Relaxed crystal structures

Cs3InP2 (Ibam), relaxed in r2SCAN+rVV10:
{"group": "Ibam", "cell": {"a": 8.196, "b": 15.44, "c": 7.021}, "sites": [["In", "4a", 0, 0, 0.25], ["Cs", "4b", 0.5, 0, 0.25], ["P", "8j", 0.1719, 0.0907, 0], ["Cs", "8j", 0.2787, 0.3218, 0]]}

K2AgInP2 (Ibam), relaxed in r2SCAN+rVV10:
{"group": "Ibam", "cell": {"a": 6.545, "b": 15.05, "c": 6.557}, "sites": [["In", "4a", 0, 0, 0.25], ["Ag", "4d", 0.5, 0, 0], ["P", "8j", 0.2113, 0.1011, 0], ["K", "8j", 0.2384, 0.3233, 0]]}

RbK2InP2 (Ibam), relaxed in r2SCAN+rVV10:
{"group": "Ibam", "cell": {"a": 8.041, "b": 14.175, "c": 6.815}, "sites": [["In", "4a", 0, 0, 0.25], ["Rb", "4b", 0.5, 0, 0.25], ["P", "8j", 0.181, 0.0981, 0], ["K", "8j", 0.3108, 0.3151, 0]]}

Cs3InP2 (C2/m), relaxed in r2SCAN+rVV10:
{"group": "C2/m", "cell": {"a": 13.791, "b": 10.39, "c": 8.255, "beta": 115.91}, "sites": [["In", "4i", 0.1297, 0, 0.0415], ["P", "4i", 0.3093, 0, 0.058], ["P", "4i", 0.0463, 0, 0.2605], ["Cs", "4g", 0, 0.318, 0], ["Cs", "8j", 0.3406, 0.2933, 0.3297]]}

CsK2InP2 (Ibam), relaxed in r2SCAN+rVV10:
{"group": "Ibam", "cell": {"a": 8.455, "b": 13.741, "c": 6.974}, "sites": [["In", "4a", 0, 0, 0.25], ["Cs", "4b", 0.5, 0, 0.25], ["P", "8j", 0.1721, 0.0981, 0], ["K", "8j", 0.3176, 0.3155, 0]]}

Cs2AgInP2 (Ibam), relaxed in r2SCAN+rVV10:
{"group": "Ibam", "cell": {"a": 6.748, "b": 16.358, "c": 6.687}, "sites": [["In", "4a", 0, 0, 0.25], ["Ag", "4d", 0.5, 0, 0], ["P", "8j", 0.2095, 0.0891, 0], ["Cs", "8j", 0.2316, 0.3237, 0]]}
